Relaxed structures from a DFT study of these cases:
- Co (P63/mmc)
- pseudomorphic Co on Al(111)

They can include metastable forms and reference structures, such as a clean host or a free molecule. Learned potentials proposed many of the starting structures, and made any amorphous part.

Whole layers (Al8Co, net moment 1.4 μB), relaxed in r2SCAN+rVV10 with the first 2 atoms held:
9
Lattice="2.821 0 0 1.4105 2.4431 0 0 0 38.1" pbc="T T F"
Al 1.41 0.814 2
Al 2.821 1.629 4.303
Al 1.411 2.442 6.597
Al 1.41 0.815 8.907
Al 2.821 1.629 11.205
Al 2.821 0.003 13.508
Al 1.41 0.816 15.792
Al 2.821 1.635 18.127
Co 2.821 0.024 19.938

Whole layers (Al8Co, net moment 1.5 μB), relaxed in r2SCAN+rVV10 with the first 2 atoms held:
9
Lattice="2.821 0 0 1.4105 2.4431 0 0 0 38.1" pbc="T T F"
Al 1.41 0.814 2
Al 2.821 1.629 4.303
Al 2.821 0.001 6.599
Al 1.411 0.817 8.906
Al 2.821 1.632 11.211
Al 2.821 0.003 13.507
Al 1.41 0.815 15.81
Al 2.821 1.626 18.118
Co 1.41 0.794 19.924

Whole layers (Al8Co, net moment 0.9 μB), relaxed in PBEsol with the first 2 atoms held:
9
Lattice="2.8386 0 0 1.4193 2.4583 0 0 0 38.337" pbc="T T F"
Al 1.419 0.819 2.012
Al 2.839 1.639 4.33
Al 0 0 6.634
Al 1.419 0.819 8.953
Al 2.839 1.639 11.264
Al 0 0 13.579
Al 1.419 0.819 15.875
Al 2.839 1.639 18.211
Co 0 0 19.926

Whole layers (Al8Co, net moment 0.9 μB), relaxed in rev-vdW-DF2 with the first 2 atoms held:
9
Lattice="2.8594 0 0 1.4297 2.4763 0 0 0 38.6185" pbc="T T F"
Al 1.43 0.826 2.027
Al 2.859 1.651 4.362
Al 0 0 6.678
Al 1.43 0.825 9.011
Al 2.859 1.651 11.338
Al 1.43 2.476 13.666
Al 1.43 0.825 15.973
Al 2.859 1.65 18.317
Co 1.43 2.475 20.039

Whole layers (Al8Co, net moment 1.1 μB), relaxed in RPBE with the first 2 atoms held:
9
Lattice="2.8748 0 0 1.4374 2.4897 0 0 0 38.8269" pbc="T T F"
Al 1.437 0.83 2.038
Al 2.875 1.66 4.385
Al 0 0 6.716
Al 1.437 0.83 9.063
Al 2.875 1.66 11.403
Al 0 0 13.745
Al 1.437 0.83 16.067
Al 2.875 1.658 18.43
Co 1.437 2.488 20.205

Whole layers (Al8Co2, net moment 3.7 μB), relaxed in r2SCAN+rVV10 with the first 2 atoms held:
10
Lattice="2.821 0 0 1.4105 2.4431 0 0 0 38.1" pbc="T T F"
Al 1.41 0.814 2
Al 2.821 1.629 4.303
Al 1.411 2.442 6.6
Al 1.411 0.813 8.909
Al 2.821 1.627 11.207
Al 1.411 2.441 13.518
Al 1.411 0.812 15.801
Al 2.821 1.625 18.117
Co 1.41 2.441 20.035
Co 1.411 0.812 21.722

Whole layers (Al8Co2, net moment 3.7 μB), relaxed in r2SCAN+rVV10 with the first 2 atoms held:
10
Lattice="2.821 0 0 1.4105 2.4431 0 0 0 38.1" pbc="T T F"
Al 1.41 0.814 2
Al 2.821 1.629 4.303
Al 0 0 6.599
Al 1.411 0.815 8.907
Al 2.821 1.629 11.206
Al 2.821 0.002 13.515
Al 1.41 0.815 15.797
Al 2.821 1.631 18.116
Co 2.821 0.011 20.012
Co 2.821 1.619 21.701

Whole layers (Al8Co2, net moment 3.4 μB), relaxed in PBEsol with the first 2 atoms held:
10
Lattice="2.8386 0 0 1.4193 2.4583 0 0 0 38.337" pbc="T T F"
Al 1.419 0.819 2.012
Al 2.839 1.639 4.33
Al 0 0 6.637
Al 1.419 0.819 8.958
Al 2.839 1.639 11.274
Al 0 0 13.597
Al 1.419 0.819 15.89
Al 2.839 1.639 18.212
Co 0 0 20.072
Co 2.839 1.639 21.761

Whole layers (Al8Co2, net moment 3.4 μB), relaxed in rev-vdW-DF2 with the first 2 atoms held:
10
Lattice="2.8594 0 0 1.4297 2.4763 0 0 0 38.6185" pbc="T T F"
Al 1.43 0.826 2.027
Al 2.859 1.651 4.362
Al 1.43 2.476 6.681
Al 1.43 0.824 9.018
Al 2.859 1.649 11.351
Al 1.43 2.474 13.689
Al 1.43 0.822 15.991
Al 2.859 1.646 18.32
Co 1.43 2.471 20.184
Co 2.859 1.645 21.891

Whole layers (Al8Co2, net moment 3.5 μB), relaxed in RPBE with the first 2 atoms held:
10
Lattice="2.8748 0 0 1.4374 2.4897 0 0 0 38.8269" pbc="T T F"
Al 1.437 0.83 2.038
Al 2.875 1.66 4.385
Al 2.875 0.001 6.72
Al 1.437 0.832 9.07
Al 2.875 1.662 11.416
Al 2.875 0.003 13.768
Al 1.437 0.834 16.088
Al 2.875 1.665 18.435
Co 2.875 0.005 20.351
Co 2.875 1.665 22.099

Whole layers (Al8Co3, net moment 5.7 μB), relaxed in r2SCAN+rVV10 with the first 2 atoms held:
11
Lattice="2.821 0 0 1.4105 2.4431 0 0 0 38.1" pbc="T T F"
Al 1.41 0.814 2
Al 2.821 1.629 4.303
Al 0 0 6.602
Al 1.411 0.814 8.915
Al 2.821 1.628 11.218
Al 0 0 13.529
Al 1.41 0.814 15.819
Al 2.821 1.627 18.13
Co 1.41 2.44 20.053
Co 2.821 1.627 21.837
Co 2.821 0.002 23.547

Whole layers (Al8Co3, net moment 5.7 μB), relaxed in r2SCAN+rVV10 with the first 2 atoms held:
11
Lattice="2.821 0 0 1.4105 2.4431 0 0 0 38.1" pbc="T T F"
Al 1.41 0.814 2
Al 2.821 1.629 4.303
Al 0 0 6.601
Al 1.41 0.814 8.913
Al 2.821 1.629 11.215
Al 1.411 2.443 13.525
Al 1.41 0.814 15.812
Al 2.821 1.629 18.128
Co 0 0 20.026
Co 2.821 1.63 21.812
Co 1.41 0.815 23.49

Whole layers (Al8Co3, net moment 5 μB), relaxed in PBEsol with the first 2 atoms held:
11
Lattice="2.8386 0 0 1.4193 2.4583 0 0 0 38.337" pbc="T T F"
Al 1.419 0.819 2.012
Al 2.839 1.639 4.33
Al 0 0 6.635
Al 1.419 0.819 8.956
Al 2.839 1.638 11.27
Al 1.419 2.458 13.589
Al 1.419 0.818 15.883
Al 2.839 1.636 18.209
Co 1.419 2.455 20.033
Co 2.839 1.636 21.823
Co 1.419 0.817 23.47

Whole layers (Al8Co3, net moment 5 μB), relaxed in rev-vdW-DF2 with the first 2 atoms held:
11
Lattice="2.8594 0 0 1.4297 2.4763 0 0 0 38.6185" pbc="T T F"
Al 1.43 0.826 2.027
Al 2.859 1.651 4.362
Al 0 0 6.681
Al 1.43 0.825 9.018
Al 2.859 1.651 11.348
Al 0 0 13.683
Al 1.43 0.825 15.987
Al 2.859 1.65 18.323
Co 1.43 2.476 20.152
Co 2.859 1.65 21.957
Co 1.43 0.825 23.62

Whole layers (Al8Co3, net moment 5.3 μB), relaxed in RPBE with the first 2 atoms held:
11
Lattice="2.8748 0 0 1.4374 2.4897 0 0 0 38.8269" pbc="T T F"
Al 1.437 0.83 2.038
Al 2.875 1.66 4.385
Al 0 0 6.719
Al 1.437 0.83 9.071
Al 2.875 1.66 11.415
Al 0 0 13.765
Al 1.437 0.83 16.087
Al 2.875 1.66 18.437
Co 0 0 20.324
Co 2.875 1.66 22.177
Co 1.437 0.83 23.894

Whole layers (Al8Co, net moment 1 μB), relaxed in r2SCAN+rVV10 with the first 2 atoms held:
9
Lattice="2.821 0 0 1.4105 2.4431 0 0 0 38.1" pbc="T T F"
Al 1.41 0.814 2
Al 2.821 1.629 4.303
Al 0 0 6.593
Al 1.411 0.814 8.896
Al 2.821 1.629 11.198
Al 0 0 13.476
Al 1.41 0.815 15.787
Co 2.821 1.63 17.623
Al 2.821 0.001 19.468

Whole layers (Al8Co, net moment 1 μB), relaxed in r2SCAN+rVV10 with the first 2 atoms held:
9
Lattice="2.821 0 0 1.4105 2.4431 0 0 0 38.1" pbc="T T F"
Al 1.41 0.814 2
Al 2.821 1.629 4.303
Al 1.411 2.443 6.592
Al 1.411 0.814 8.894
Al 2.821 1.628 11.198
Al 1.411 2.442 13.474
Al 1.41 0.812 15.788
Co 2.821 1.626 17.615
Al 1.41 0.812 19.449

Whole layers (Al8Co, net moment 0.5 μB), relaxed in PBEsol with the first 2 atoms held:
9
Lattice="2.8386 0 0 1.4193 2.4583 0 0 0 38.337" pbc="T T F"
Al 1.419 0.819 2.012
Al 2.839 1.639 4.33
Al 0 0 6.626
Al 1.419 0.82 8.939
Al 2.839 1.639 11.253
Al 0 0 13.543
Al 1.419 0.819 15.868
Co 2.838 1.638 17.66
Al 1.419 2.458 19.456

Whole layers (Al8Co, net moment 0.5 μB), relaxed in rev-vdW-DF2 with the first 2 atoms held:
9
Lattice="2.8594 0 0 1.4297 2.4763 0 0 0 38.6185" pbc="T T F"
Al 1.43 0.826 2.027
Al 2.859 1.651 4.362
Al 0 0 6.671
Al 1.43 0.826 8.999
Al 2.859 1.651 11.329
Al 1.43 2.476 13.629
Al 1.43 0.824 15.962
Co 2.859 1.65 17.758
Al 1.43 2.475 19.561

Whole layers (Al8Co, net moment 0.7 μB), relaxed in RPBE with the first 2 atoms held:
9
Lattice="2.8748 0 0 1.4374 2.4897 0 0 0 38.8269" pbc="T T F"
Al 1.437 0.83 2.038
Al 2.875 1.66 4.385
Al 0 0 6.707
Al 1.437 0.829 9.047
Al 2.875 1.659 11.388
Al 1.437 2.489 13.702
Al 1.437 0.831 16.045
Co 2.875 1.661 17.887
Al 2.875 0.001 19.743
